Relaxed point defects in HfMgAg2O4 (C2/c)

Each is one defect in a periodic cell, named by the atoms that it adds and removes. Nearby atoms may have rearranged, and its site needn't be the most stable one. Unless it was free, the lattice is the bulk crystal's, which may come from another functional.

Ag in place of one Hf atom (Ag21Hf9Mg10O40, charge -2, atomic moments summing to 0.9 μB), relaxed in r2SCAN:
80
Lattice="-8.0797 -3.1679 5.2279 3.3582 -3.1679 10.5035 -6.5058 9.5038 -0.0159" pbc="T T T"
Ag -3.614 2.375 1.34
Mg -6.891 7.127 1.299
O -1.696 -0.879 1.954
O -1.683 2.46 1.983
O -6.448 0.813 3.309
O -6.426 3.919 3.341
O -6.413 7.128 3.354
Hf -1.133 -0.831 3.911
Ag -4.46 0.756 3.907
Hf -7.693 2.283 3.911
Ag -4.411 3.93 3.95
Mg -7.684 5.59 3.928
Ag -10.899 7.121 3.932
O -2.468 0.74 4.545
O -8.966 0.829 4.47
O -8.944 3.928 4.498
O -2.417 3.974 4.528
O -8.916 7.14 4.531
O -7.193 -0.706 5.855
O -7.229 2.42 5.938
O -13.668 5.466 5.891
O -0.762 -0.786 6.042
O -7.208 5.511 5.969
Mg -1.979 -2.395 6.549
Ag -8.476 -2.316 6.539
Ag -5.266 -0.787 6.515
Mg -8.477 0.7 6.533
Hf -1.976 0.864 6.548
Ag -11.722 2.386 6.506
Hf -8.475 4.041 6.534
Ag -11.717 5.549 6.547
Ag -5.196 5.542 6.513
Ag 1.279 -0.786 6.58
Ag -5.229 2.37 6.569
Mg -1.973 3.94 6.575
O -3.242 2.346 7.143
O -9.719 2.417 7.123
O -9.724 5.526 7.122
O -3.173 5.552 7.077
O -3.265 -0.749 7.168
O -1.528 -2.366 8.593
O -7.981 0.82 8.591
O -1.52 0.758 8.6
O -8.002 3.922 8.562
O -7.983 -2.416 8.982
Ag 0.477 -2.382 9.052
Ag -5.994 0.772 9.148
Ag -12.502 3.947 9.135
Hf -2.756 -0.873 9.174
Mg -9.213 -0.797 9.166
Ag 0.481 0.78 9.206
Hf -9.253 2.276 9.156
Mg -2.749 2.425 9.172
Ag -5.998 3.947 9.184
Hf -2.788 5.514 9.208
Mg -9.253 5.561 9.16
Ag -5.985 -2.377 9.305
O 2.478 -2.413 9.37
O -10.493 3.921 9.729
O -3.981 -2.365 9.763
O -3.999 0.756 9.783
O -4.01 3.966 9.752
O -2.27 -3.982 11.201
O -2.271 -0.755 11.215
O -8.76 2.423 11.172
O -2.279 2.355 11.216
O -8.823 -0.79 11.26
Ag -0.284 -3.967 11.784
Mg -3.516 -2.404 11.786
Ag -6.812 -0.773 11.787
Hf -3.519 0.879 11.81
Ag -6.767 2.402 11.813
Hf -10.045 4.033 11.783
O -4.771 -3.954 12.311
O -4.788 -0.745 12.376
O -4.775 2.347 12.389
O -9.594 0.814 13.805
O -9.538 3.916 13.786
Mg -4.377 -3.96 14.404
Ag -7.606 0.797 14.384

Mg in place of one O atom (Ag20Hf10Mg11O39, charge +2), loosely relaxed in r2SCAN:
80
Lattice="-8.0797 -3.1679 5.2279 3.3582 -3.1679 10.5035 -6.5058 9.5038 -0.0159" pbc="T T T"
Hf -0.594 0.82 1.224
Ag -3.665 2.429 1.323
Mg -6.874 7.112 1.311
O -1.678 -0.753 1.933
O -1.646 2.447 1.951
O -6.463 0.811 3.333
O -6.415 3.929 3.331
O -6.408 7.173 3.345
Ag -4.473 0.788 3.841
Hf -7.689 2.341 3.868
Ag -4.397 3.971 3.936
Mg -7.666 5.572 3.918
Ag -4.418 6.997 3.893
Ag -10.899 7.078 3.888
Hf -1.163 -0.885 3.98
Mg -1.513 2.313 3.985
O -8.966 0.812 4.407
O -2.506 0.69 4.534
O -8.945 3.941 4.511
O -2.352 4.042 4.47
O -8.916 7.147 4.5
O -7.261 2.399 5.92
O -0.707 -0.732 5.977
O -7.203 5.54 5.967
O -13.762 5.675 5.96
O -7.274 -0.785 6.157
Ag -5.094 -0.795 6.167
Mg -8.653 0.834 6.343
Ag -11.691 2.385 6.543
Hf -8.443 4.062 6.528
Ag -5.208 5.559 6.542
Mg -1.972 -2.392 6.577
Hf -1.988 0.882 6.601
Ag -5.258 2.359 6.607
Mg -1.959 3.949 6.562
Ag -11.738 5.587 6.558
Ag 1.259 -0.796 6.67
O -3.222 -0.759 7.127
O -3.237 2.384 7.123
O -9.74 5.511 7.112
O -9.649 2.364 7.212
O -3.203 5.605 7.159
Mg -6.892 -0.719 8.116
O -8.007 -2.318 8.543
O -1.523 -2.315 8.602
O -1.529 0.771 8.596
O -7.994 3.994 8.583
Ag 0.459 -2.332 9.155
Hf -2.825 -0.837 9.18
Ag 0.472 0.807 9.157
Hf -9.229 2.427 9.241
Mg -2.771 2.412 9.187
Ag -5.983 4.11 9.184
Hf -2.713 5.459 9.177
Mg -9.234 5.62 9.16
Ag -6.255 1.302 9.35
Ag -6.006 -2.831 9.402
O 2.485 -2.36 9.735
O -4.013 -2.369 9.759
O -4.007 0.799 9.773
O -10.482 3.916 9.761
O -4 4.028 9.782
O -8.85 -0.815 11.15
O -2.297 -3.955 11.223
O -2.306 -0.746 11.207
O -2.259 2.399 11.238
O -8.787 2.446 11.255
Ag -6.809 -0.727 11.648
Ag -0.32 -3.931 11.797
Mg -3.55 -2.368 11.791
Hf -3.538 0.908 11.771
Hf -10.038 4.084 11.835
Ag -6.785 2.433 11.902
O -4.81 -3.958 12.365
O -4.812 -0.713 12.362
O -4.777 2.393 12.394
O -9.574 0.809 13.831
O -9.578 3.97 13.858
Mg -4.357 -3.903 14.389
Ag -7.584 0.775 14.404

Mg in place of one O atom (Ag20Hf10Mg11O39, charge +4), loosely relaxed in r2SCAN:
80
Lattice="-8.0797 -3.1679 5.2279 3.3582 -3.1679 10.5035 -6.5058 9.5038 -0.0159" pbc="T T T"
Ag -3.652 2.385 1.283
Mg -6.904 7.097 1.257
O -1.623 -0.682 1.902
O -1.685 2.364 2.021
O -6.496 0.769 3.296
O -6.519 3.923 3.278
O -6.522 7.029 3.277
Hf -1.223 -1.003 3.939
Ag -4.58 0.555 3.944
Hf -7.684 2.294 3.875
Mg -2.265 2.363 3.884
Ag -4.585 4.13 3.927
Mg -7.765 5.507 3.868
Ag -4.549 7.049 3.868
Ag -10.932 7.081 3.953
O -2.577 0.578 4.534
O -8.913 0.742 4.489
O -8.961 3.868 4.53
O -2.574 4.149 4.495
O -8.959 7.036 4.531
O -0.702 -0.77 5.929
O -7.2 2.365 5.935
O -7.169 5.495 5.944
O -13.671 5.644 5.945
Mg -8.632 0.78 6.428
Ag -5.145 2.442 6.424
Hf -1.9 0.846 6.519
Ag -11.726 2.378 6.492
Hf -8.386 4.035 6.515
Ag -11.643 5.522 6.514
Mg -1.936 -2.43 6.56
Hf -8.424 -2.335 6.649
Ag -5.191 5.606 6.552
Ag -5.211 -0.611 6.932
O -3.124 2.395 6.998
O -3.135 -0.708 7.128
O -7.287 -0.56 7.13
O -9.663 5.477 7.147
O -9.674 2.32 7.15
O -3.182 5.674 7.156
O -1.415 0.838 8.515
O -7.844 -2.723 8.634
O -1.374 -2.322 8.569
O -8.013 3.859 8.603
Ag -5.829 1.459 9.01
Mg -7.527 -0.883 9.143
Mg -2.681 2.443 9.132
Ag -5.764 -2.817 9.157
Ag 0.611 -2.282 9.2
Hf -2.63 -0.829 9.163
Hf -9.576 2.592 9.157
Ag -6.012 4.174 9.187
Mg -9.127 5.658 9.15
O -3.869 -2.316 9.704
O -3.917 0.775 9.684
O -3.999 4.058 9.718
O -10.622 4.094 9.761
O 2.639 -2.252 9.898
O -8.771 -0.777 10.734
O -8.823 2.439 11.059
O -2.23 -3.949 11.188
O -2.28 -0.718 11.209
O -2.289 2.39 11.192
Ag -6.791 -3.955 11.748
Mg -3.524 -2.354 11.736
Mg -10.061 0.859 11.736
Hf -3.567 0.899 11.727
Ag -6.823 2.385 11.66
Ag -0.262 -3.891 11.786
Ag -6.861 -0.75 11.819
Hf -9.962 4.115 11.838
O -4.793 -3.95 12.246
O -4.867 2.356 12.273
O -4.826 -0.751 12.352
O -9.553 0.869 13.766
O -9.568 4.021 13.833
Mg -4.459 -3.901 14.203
Ag -7.531 -2.362 14.396
Ag -7.585 0.789 14.394
Hf -10.787 2.345 14.412

Mg in place of one O atom (Ag20Hf10Mg11O39, charge +3, atomic moments summing to 0.6 μB), loosely relaxed in r2SCAN:
80
Lattice="-8.0797 -3.1679 5.2279 3.3582 -3.1679 10.5035 -6.5058 9.5038 -0.0159" pbc="T T T"
Hf -0.574 0.822 1.235
Ag -3.655 2.438 1.326
Mg -6.903 7.112 1.301
O -1.68 -0.734 1.936
O -1.633 2.456 1.959
O -6.459 0.815 3.329
O -6.435 3.932 3.327
O -6.444 7.153 3.324
Ag -4.474 0.784 3.835
Hf -7.694 2.333 3.866
Ag -4.422 3.965 3.929
Mg -7.691 5.567 3.912
Ag -4.477 6.992 3.887
Ag -10.892 7.078 3.9
Hf -1.168 -0.893 3.982
Mg -1.545 2.296 3.975
O -8.964 0.804 4.396
O -2.512 0.677 4.541
O -8.943 3.927 4.524
O -2.381 4.02 4.469
O -8.918 7.142 4.51
O -7.258 2.372 5.94
O -0.699 -0.733 5.976
O -7.194 5.528 5.969
O -13.759 5.673 5.964
O -7.253 -0.761 6.205
Ag -5.072 -0.774 6.172
Mg -8.674 0.826 6.323
Ag -11.713 2.387 6.525
Hf -8.429 4.058 6.532
Ag -5.199 5.561 6.547
Mg -1.963 -2.4 6.576
Hf -1.972 0.881 6.596
Ag -5.25 2.36 6.592
Ag -11.732 5.582 6.567
Ag 1.263 -0.808 6.686
O -3.203 -0.754 7.131
O -3.233 2.379 7.114
O -9.73 5.495 7.125
O -9.67 2.353 7.186
O -3.19 5.614 7.158
Mg -6.815 -0.775 8.14
O -7.999 -2.308 8.562
O -1.501 -2.33 8.599
O -1.519 0.78 8.593
O -8.012 3.932 8.602
Ag 0.48 -2.329 9.162
Hf -2.781 -0.85 9.18
Ag 0.477 0.808 9.152
Mg -2.757 2.418 9.178
Hf -9.406 2.498 9.22
Ag -6.003 4.127 9.181
Hf -2.715 5.463 9.18
Mg -9.228 5.63 9.162
Ag -5.993 -2.861 9.44
Ag -6.09 1.34 9.39
O 2.503 -2.346 9.75
O -4.003 -2.352 9.751
O -3.994 0.785 9.756
O -10.562 3.974 9.78
O -4.012 4.031 9.767
O -8.833 -0.802 11.119
O -2.294 -3.952 11.212
O -2.299 -0.738 11.211
O -2.279 2.405 11.226
O -8.797 2.452 11.184
Ag -6.812 -0.73 11.647
Ag -0.319 -3.922 11.794
Mg -3.551 -2.365 11.786
Mg -10.038 0.787 11.783
Hf -3.53 0.908 11.781
Ag -6.818 2.437 11.883
Hf -10.016 4.096 11.871
O -4.802 -3.959 12.366
O -4.821 -0.714 12.356
O -4.81 2.378 12.369
O -9.57 0.818 13.824
O -9.566 3.975 13.872
Mg -4.349 -3.899 14.393
Ag -7.583 0.774 14.41

Mg in place of one Ag atom (Ag19Hf10Mg11O40, charge +1), relaxed in r2SCAN:
80
Lattice="-8.0797 -3.1679 5.2279 3.3582 -3.1679 10.5035 -6.5058 9.5038 -0.0159" pbc="T T T"
Ag -3.64 2.372 1.329
Ag -3.648 5.539 1.275
Mg -6.893 7.103 1.291
O -1.63 -0.739 1.911
O -1.626 2.339 1.913
O -6.429 0.804 3.332
O -6.43 3.911 3.325
O -6.415 7.137 3.338
Hf -1.171 -0.887 3.932
Ag -4.418 0.783 3.883
Hf -7.685 2.282 3.92
Ag -4.421 3.928 3.945
Mg -7.682 5.559 3.918
Ag -10.926 7.124 3.915
Ag -4.437 7.069 3.901
O -8.939 0.798 4.499
O -2.392 0.756 4.506
O -8.939 3.917 4.501
O -2.424 3.971 4.515
O -8.927 7.148 4.492
O -13.711 5.577 5.931
O -7.206 -0.808 5.967
O -0.701 -0.754 5.971
O -7.22 2.413 5.952
O -7.225 5.528 5.962
Hf -8.456 -2.297 6.539
Ag -5.213 -0.755 6.488
Mg -8.471 0.766 6.541
Hf -8.472 4.039 6.536
Ag -11.713 5.531 6.512
Ag -5.23 5.549 6.532
Mg -1.97 -2.405 6.554
Ag 1.278 -0.8 6.617
Hf -1.965 0.881 6.556
Ag -5.209 2.4 6.561
Mg -1.964 3.944 6.553
O -3.224 -0.75 7.124
O -9.724 2.406 7.127
O -3.211 2.363 7.126
O -9.743 5.524 7.109
O -3.221 5.59 7.138
O -7.849 -2.445 8.593
O -1.538 -2.364 8.607
O -1.516 0.736 8.591
O -7.995 0.806 8.588
O -8.017 3.927 8.574
Ag -6.012 0.822 9.148
Mg -9.285 5.565 9.15
Mg -6.021 -2.412 9.239
Ag 0.471 -2.396 9.187
Hf -2.779 -0.877 9.171
Mg -9.247 -0.765 9.167
Ag 0.496 0.767 9.221
Hf -9.262 2.291 9.158
Mg -2.755 2.402 9.174
Ag -6.008 3.962 9.192
Hf -2.759 5.46 9.168
O -4.16 -2.331 9.688
O -10.526 3.923 9.743
O 2.497 -2.412 9.794
O -4.022 0.757 9.759
O -4.009 3.98 9.756
O -2.314 -3.95 11.195
O -8.773 -0.81 11.205
O -2.309 -0.776 11.193
O -8.793 2.427 11.194
O -2.286 2.352 11.212
Ag -0.301 -3.929 11.78
Mg -3.557 -2.393 11.791
Ag -6.806 -0.755 11.805
Hf -3.538 0.878 11.8
Ag -6.785 2.409 11.815
Hf -10.039 4.047 11.784
O -4.809 -3.97 12.362
O -4.807 -0.756 12.382
O -4.788 2.362 12.378
O -9.58 0.811 13.823
O -9.583 3.932 13.813
Mg -4.328 -3.937 14.419
Ag -7.587 0.782 14.394

Hf in place of one O atom (Ag20Hf11Mg10O39, charge +2), loosely relaxed in r2SCAN:
80
Lattice="-8.0797 -3.1679 5.2279 3.3582 -3.1679 10.5035 -6.5058 9.5038 -0.0159" pbc="T T T"
Hf -0.771 0.785 1.157
Ag -3.649 2.496 1.31
Mg -6.912 7.109 1.284
O -1.757 -0.767 1.947
O -1.673 2.488 1.898
O -6.445 0.793 3.315
O -6.44 3.92 3.31
O -6.502 7.117 3.298
Ag -4.455 0.814 3.795
Ag -4.478 6.819 3.776
Ag -10.899 7.008 3.788
Hf -7.676 2.332 3.867
Mg -1.54 2.33 3.948
Ag -4.43 3.932 3.926
Mg -7.705 5.543 3.889
Hf -1.174 -0.936 3.993
O -2.515 0.687 4.533
O -8.901 0.768 4.455
O -8.946 3.904 4.506
O -2.386 4.029 4.46
O -8.955 7.135 4.502
O -7.222 2.375 5.915
O -7.187 5.525 5.92
O -13.917 5.702 5.942
Ag -4.93 -0.863 5.963
O -0.743 -0.759 5.976
O -7.224 -0.873 6.366
Mg -8.57 0.832 6.403
Ag -11.697 2.383 6.499
Hf -8.432 4.065 6.527
Ag -5.208 5.538 6.514
Mg -1.967 -2.412 6.579
Hf -1.964 0.895 6.589
Ag -5.228 2.352 6.589
Ag 1.176 -0.832 6.824
Ag -11.822 5.912 7.022
O -3.216 2.389 7.108
O -9.658 5.497 7.107
O -3.18 -0.725 7.178
O -9.65 2.358 7.181
O -3.221 5.6 7.159
Hf -6.609 -1.24 8.178
O -8.19 -2.244 8.507
O -1.449 -2.323 8.573
O -1.451 0.834 8.582
O -7.988 3.957 8.591
Mg -9.182 5.643 9.138
Ag 0.488 -2.359 9.156
Hf -2.707 -0.811 9.199
Ag -6.386 1.23 9.232
Hf -9.29 2.437 9.212
Mg -2.773 2.417 9.171
Ag -5.982 4.037 9.168
Hf -2.695 5.461 9.189
O 2.498 -2.294 9.672
O -3.992 0.773 9.738
O -10.522 3.907 9.742
O -4.004 4.019 9.739
Ag -5.76 -3.279 9.753
O -3.85 -2.277 9.798
O -8.826 -0.813 11.109
O -2.311 -3.989 11.205
O -8.819 2.433 11.224
O -2.282 2.404 11.227
O -2.258 -0.684 11.255
Ag -6.785 -0.788 11.593
Hf -3.576 0.908 11.735
Ag -0.359 -3.969 11.781
Mg -3.481 -2.348 11.782
Mg -10.038 0.786 11.779
Ag -6.807 2.385 11.813
Hf -10.068 4.058 11.802
O -4.823 -3.948 12.309
O -4.81 -0.742 12.356
O -4.823 2.373 12.36
O -9.56 0.826 13.824
O -9.586 3.974 13.827
Mg -4.366 -3.904 14.29
Ag -7.546 -2.329 14.423
Ag -7.576 0.756 14.388

Hf in place of one O atom (Ag20Hf11Mg10O39, charge +4), loosely relaxed in r2SCAN:
80
Lattice="-8.0797 -3.1679 5.2279 3.3582 -3.1679 10.5035 -6.5058 9.5038 -0.0159" pbc="T T T"
Hf -0.484 0.883 1.113
Ag -3.612 2.489 1.296
Ag -3.687 5.56 1.275
Mg -6.918 7.131 1.253
O -1.612 -0.671 1.946
O -1.621 2.359 1.855
O -6.483 3.92 3.269
O -6.51 7.073 3.303
O -6.315 0.824 3.397
Mg -1.347 2.497 3.78
Ag -4.462 3.96 3.908
Mg -7.764 5.501 3.885
Ag -11.069 7.17 3.898
Ag -4.511 7.172 3.866
Hf -1.263 -1.027 3.965
Ag -4.255 0.831 4.009
Hf -7.634 2.299 3.969
O -9.068 7.083 4.435
O -8.893 0.807 4.458
O -2.115 0.838 4.549
O -8.975 3.849 4.483
O -2.45 3.967 4.55
O -13.793 5.598 5.847
O -7.225 -0.831 5.939
O -7.316 5.485 5.923
O -0.824 -1.034 5.972
O -7.185 2.412 5.968
Ag -5.216 -0.759 6.51
Mg -8.428 0.772 6.537
Ag -5.095 2.306 6.515
Hf -8.543 4.011 6.525
Mg -2.27 4.074 6.531
Ag -5.335 5.316 6.474
Ag -11.776 5.512 6.466
Mg -2.108 -2.481 6.565
Hf -1.694 0.745 6.628
Ag 1.08 -1.489 6.767
O -2.996 2.281 6.996
O -3.19 -0.705 7.127
O -9.754 2.363 7.125
O -9.812 5.48 7.124
O -3.35 5.662 7.096
Ag -6.569 -2.5 8.532
O -8.065 0.793 8.635
O -8.052 3.906 8.565
O -1.666 -2.399 8.657
O -1.504 0.693 8.677
Ag -6.06 0.744 9.134
Hf -9.298 2.33 9.137
Mg -2.747 2.397 9.111
Ag -6.031 3.932 9.116
Mg -9.333 5.539 9.148
Hf -2.791 5.462 9.122
Hf -2.849 -0.844 9.159
Ag 0.322 -2.467 9.28
Ag 0.517 0.75 9.297
O 2.406 -2.382 9.684
O -4.065 0.779 9.74
O -10.577 3.951 9.724
O -4.039 3.979 9.665
O -4.202 -2.249 9.985
O -2.286 -3.994 11.219
Hf -5.793 -2.207 11.241
O -2.25 -0.648 11.179
O -2.321 2.404 11.167
O -8.875 2.488 11.213
O -7.78 -1.763 11.573
Ag -7.433 0.334 11.748
Hf -10.121 4.076 11.728
Ag -0.276 -3.834 11.827
Hf -3.55 0.959 11.754
Ag -6.812 2.837 11.785
Mg -2.977 -2.307 11.933
O -4.96 -3.771 12.22
O -4.821 -0.868 12.324
O -4.855 2.385 12.321
O -9.609 0.857 13.717
O -9.714 4.011 13.747
Mg -4.286 -3.874 14.423
Ag -7.654 0.812 14.478

Hf in place of one O atom (Ag20Hf11Mg10O39, charge +6), loosely relaxed in r2SCAN:
80
Lattice="-8.0797 -3.1679 5.2279 3.3582 -3.1679 10.5035 -6.5058 9.5038 -0.0159" pbc="T T T"
Hf -0.663 0.842 1.039
Ag -3.655 2.488 1.248
Ag -3.656 5.535 1.304
Mg -6.903 7.121 1.273
O -1.668 -0.7 1.949
O -1.681 2.358 1.869
O -6.468 3.888 3.284
O -6.512 7.158 3.34
O -6.275 0.775 3.525
Mg -1.474 2.552 3.788
Ag -4.183 0.916 3.919
Ag -4.474 3.99 3.933
Mg -7.73 5.451 3.917
Ag -11.093 7.078 3.885
Ag -4.515 7.12 3.877
Hf -1.432 -1.118 3.976
Hf -7.61 2.28 4.044
O -8.854 0.752 4.524
O -2.078 0.823 4.497
O -8.958 3.799 4.507
O -9.128 6.952 4.479
O -2.485 4.021 4.58
O -0.83 -1.06 5.926
O -13.838 5.649 5.916
O -7.162 2.381 6.028
O -7.311 5.463 5.953
Ag -5.086 -0.551 6.12
O -7.232 -0.971 6.206
Ag -5.062 2.345 6.536
Hf -8.544 3.987 6.549
Ag -5.332 5.32 6.522
Ag -11.817 5.471 6.5
Mg -2.118 -2.516 6.591
Mg -8.422 0.74 6.607
Hf -1.661 0.74 6.602
Mg -2.278 4.083 6.551
Ag 1.078 -1.487 6.726
O -2.955 2.271 6.978
O -3.152 -0.672 7.061
O -9.843 5.437 7.127
O -3.344 5.664 7.139
O -9.729 2.331 7.167
Ag -6.175 -1.87 8.158
O -1.467 0.669 8.645
O -8.038 3.904 8.59
O -1.75 -2.402 8.669
O -8.073 0.726 8.706
Hf -2.889 -0.808 9.103
Mg -2.721 2.397 9.12
Ag -6.012 3.948 9.147
Hf -2.749 5.449 9.146
Mg -9.328 5.49 9.131
Ag 0.266 -2.466 9.239
Ag -6.068 0.879 9.198
Hf -9.27 2.331 9.176
Ag 0.554 0.723 9.3
O 2.377 -2.361 9.621
O -4.562 -2.133 9.712
O -4.056 0.825 9.741
O -10.588 3.932 9.736
O -4.014 3.99 9.692
O -2.301 -0.703 11.121
O -2.359 -3.934 11.195
O -2.287 2.39 11.195
O -8.854 2.507 11.245
Hf -5.761 -2.192 11.293
O -7.739 -1.783 11.292
Hf -10.133 4.073 11.738
Ag -0.326 -3.872 11.769
Ag -7.472 0.29 11.779
Hf -3.53 0.953 11.765
Ag -6.784 2.783 11.809
Mg -2.877 -2.29 12.092
O -4.955 -3.783 12.232
O -4.726 -0.936 12.368
O -4.824 2.375 12.356
O -9.583 0.848 13.735
O -9.719 4.019 13.768
Mg -4.305 -3.906 14.423
Ag -7.631 0.776 14.5

Hf in place of one O atom (Ag20Hf11Mg10O39, charge -2), loosely relaxed in r2SCAN:
80
Lattice="-8.0797 -3.1679 5.2279 3.3582 -3.1679 10.5035 -6.5058 9.5038 -0.0159" pbc="T T T"
Hf -1.006 0.787 1.115
Mg -6.95 7.137 1.289
Ag -3.758 2.498 1.382
O -1.813 2.55 1.893
O -1.789 -0.828 2.026
O -6.433 7.093 3.24
O -6.46 0.855 3.304
O -6.446 3.969 3.315
Ag -10.751 6.778 3.788
Ag -4.408 7.055 3.778
Ag -4.422 0.952 3.878
Hf -7.659 2.355 3.893
Ag -4.428 4.031 3.932
Mg -7.669 5.62 3.904
Hf -0.893 -0.824 4.04
Mg -1.377 2.367 3.953
O -8.976 0.842 4.362
O -2.368 0.713 4.504
O -8.928 4 4.511
O -2.382 4.013 4.476
O -8.738 7.238 4.541
Ag -4.677 -0.984 5.743
O -7.334 2.379 5.893
O -7.595 -0.86 6.005
O -7.125 5.515 5.951
O -14.071 5.74 5.962
O -0.695 -0.712 6.068
Mg -8.724 0.858 6.327
Ag -11.753 2.43 6.531
Hf -8.372 4.052 6.535
Ag -5.154 5.534 6.51
Mg -1.885 -2.391 6.6
Hf -2.104 0.902 6.58
Mg -1.949 3.936 6.59
Ag 1.263 -0.8 6.773
Ag -5.271 1.409 6.864
Ag -11.656 6.118 6.927
O -9.716 2.398 7.187
O -3.186 2.464 7.159
O -9.573 5.474 7.167
O -3.2 5.579 7.166
O -3.013 -0.813 7.268
Hf -6.605 -1.161 7.624
O -8.24 -2.17 8.261
O -1.488 0.863 8.617
O -7.963 3.889 8.606
O -1.43 -2.388 8.653
Ag 0.496 -2.394 9.104
Ag -5.952 3.878 9.139
Hf -2.698 -0.828 9.224
Hf -9.314 2.415 9.212
Mg -2.776 2.422 9.167
Mg -9.183 5.611 9.182
Ag -6.63 1.038 9.252
O 2.454 -2.341 9.589
Ag -5.918 -2.97 9.655
O -3.997 3.999 9.739
O -3.814 -2.33 9.827
O -3.973 0.754 9.772
O -10.477 3.932 9.771
O -8.855 -0.82 11.174
O -8.828 2.419 11.235
O -2.315 2.416 11.23
O -2.292 -4.002 11.254
O -2.326 -0.695 11.314
Ag -6.803 -0.829 11.574
Hf -3.62 0.917 11.743
Mg -3.528 -2.358 11.809
Ag -6.815 2.354 11.775
Ag -0.387 -4.019 11.939
Hf -10.072 4.061 11.854
O -4.77 -3.943 12.401
O -4.839 -0.691 12.373
O -4.848 2.4 12.367
O -9.592 3.935 13.825
O -9.543 0.848 13.883
Ag -7.593 -2.288 14.345
Mg -4.3 -3.899 14.415
Ag -7.563 0.763 14.434
Hf -10.769 2.326 14.466

Hf in place of one O atom (Ag20Hf11Mg10O39, charge -4), loosely relaxed in r2SCAN:
80
Lattice="-8.0797 -3.1679 5.2279 3.3582 -3.1679 10.5035 -6.5058 9.5038 -0.0159" pbc="T T T"
Hf -0.729 0.863 0.943
Mg -6.805 7.082 1.245
Ag -3.588 2.512 1.268
Ag -3.672 5.454 1.272
O -1.556 2.382 1.933
O -1.487 -0.736 1.952
O -6.368 7.03 3.238
O -6.219 0.802 3.347
O -6.318 3.959 3.26
Ag -4.267 0.784 3.705
Ag -10.776 6.978 3.839
Hf -0.99 -1.014 3.904
Hf -7.56 2.252 3.895
Ag -4.367 4.006 3.888
Mg -7.55 5.513 3.858
O -2.327 0.742 4.25
Ag -11.143 3.947 4.368
O -8.77 3.934 4.405
O -8.68 0.773 4.518
O -2.402 3.998 4.482
O -8.823 7.106 4.47
O -13.79 5.588 5.841
O -7.309 -0.919 5.911
O -0.957 2.124 5.914
O -7.236 5.543 5.947
O -0.966 -0.569 5.96
O -7.223 2.441 5.98
Hf -2.548 0.818 6.363
Hf -8.507 4.053 6.437
Mg -2.001 -2.415 6.508
Ag -5.417 -0.926 6.537
Mg -8.387 0.758 6.525
Ag -5.298 2.579 6.529
Ag -5.214 5.644 6.511
Ag -11.835 5.595 6.571
O -3.452 -0.901 6.986
O -9.742 2.424 7.043
O -3.364 2.519 7.022
O -9.818 5.492 6.993
O -3.148 5.587 7.039
Ag 1.451 -1.268 7.665
O -1.817 0.735 8.245
O -1.69 -2.371 8.435
O -8.013 0.908 8.501
O -8.032 3.971 8.474
Ag -6.678 -2.365 8.707
Hf -2.89 -0.908 9.088
Mg -9.256 -0.672 9.098
Hf -9.234 2.339 9.08
Mg -2.808 2.361 9.068
Ag -6.026 4.113 9.146
Mg -9.368 5.589 9.067
O -4.054 -2.376 9.72
Ag 0.114 -2.391 9.698
O -4.047 0.79 9.708
O -10.508 3.931 9.703
O -4.015 4.008 9.718
Ag -6.338 0.024 9.942
Ag -12.712 4.801 10.065
O -2.242 -0.713 11.046
O -2.193 -3.998 11.085
O -2.27 2.333 11.117
O -8.744 2.399 11.098
Hf -7.574 -2.34 11.384
Ag -6.713 2.45 11.644
Mg -3.41 -2.406 11.704
Mg -10.007 0.757 11.715
Hf -3.571 0.839 11.684
Hf -9.981 4.055 11.69
Ag -0.214 -4.068 11.828
O -4.737 2.38 12.323
O -4.468 -3.922 12.423
O -4.497 -0.852 12.399
Ag -6.685 -0.128 12.659
O -9.655 0.717 13.692
O -9.372 3.792 13.724
Hf -10.76 2.251 14.292
Mg -4.069 -3.942 14.383
Ag -7.578 -2.202 14.35
O -5.343 -5.552 14.681

Hf in place of one O atom (Ag20Hf11Mg10O39, charge +3, atomic moments summing to 0.7 μB), loosely relaxed in r2SCAN:
80
Lattice="-8.0797 -3.1679 5.2279 3.3582 -3.1679 10.5035 -6.5058 9.5038 -0.0159" pbc="T T T"
Hf -0.482 0.879 1.111
Ag -3.605 2.474 1.287
Ag -3.678 5.571 1.252
Mg -6.906 7.13 1.26
O -1.619 2.353 1.849
O -1.624 -0.67 1.935
O -6.448 3.922 3.287
O -6.503 7.104 3.32
O -6.29 0.807 3.424
Mg -1.32 2.502 3.775
Ag -4.444 3.952 3.918
Mg -7.744 5.504 3.887
Ag -11.084 7.144 3.868
Ag -4.514 7.206 3.861
Hf -1.292 -1.028 3.957
Ag -4.238 0.827 4.022
Hf -7.603 2.304 3.982
O -9.087 7.071 4.424
O -8.881 0.822 4.467
O -8.948 3.845 4.483
O -2.444 3.958 4.544
O -2.105 0.848 4.554
O -13.797 5.596 5.842
O -7.231 -0.833 5.927
O -7.324 5.489 5.926
O -0.854 -1.059 5.955
O -7.172 2.416 5.99
Ag -5.226 -0.757 6.513
Mg -8.434 0.777 6.535
Ag -5.085 2.306 6.534
Hf -8.554 4.009 6.523
Mg -2.244 4.082 6.532
Ag -5.354 5.32 6.487
Ag -11.784 5.525 6.464
Mg -2.121 -2.485 6.563
Hf -1.697 0.72 6.647
Ag 1.081 -1.479 6.723
O -2.986 2.279 6.997
O -3.203 -0.719 7.132
O -9.767 2.381 7.116
O -9.82 5.485 7.118
O -3.377 5.658 7.097
Ag -6.595 -2.462 8.544
O -8.084 0.82 8.582
O -8.06 3.92 8.564
O -1.668 -2.4 8.653
O -1.503 0.687 8.688
Hf -9.294 2.333 9.145
Mg -2.744 2.394 9.116
Ag -6.045 3.918 9.139
Mg -9.342 5.546 9.146
Hf -2.807 5.458 9.116
Hf -2.86 -0.847 9.17
Ag -6.073 0.722 9.186
Ag 0.321 -2.463 9.255
Ag 0.522 0.759 9.308
O 2.395 -2.377 9.684
O -4.034 0.788 9.749
O -10.598 3.976 9.7
O -4.051 3.977 9.678
O -4.218 -2.24 9.956
O -2.306 -3.99 11.215
O -2.235 -0.668 11.18
O -2.302 2.406 11.164
O -8.95 2.522 11.194
Hf -5.773 -2.144 11.261
O -7.771 -1.891 11.647
Ag -7.403 0.276 11.676
Hf -10.163 4.089 11.713
Ag -0.288 -3.859 11.806
Hf -3.543 0.962 11.761
Ag -6.799 2.82 11.794
Mg -2.998 -2.31 11.954
O -4.969 -3.743 12.234
O -4.733 -0.882 12.364
O -4.783 2.402 12.353
O -9.634 0.856 13.728
O -9.736 4.008 13.735
Mg -4.297 -3.872 14.41
Ag -7.63 0.819 14.413
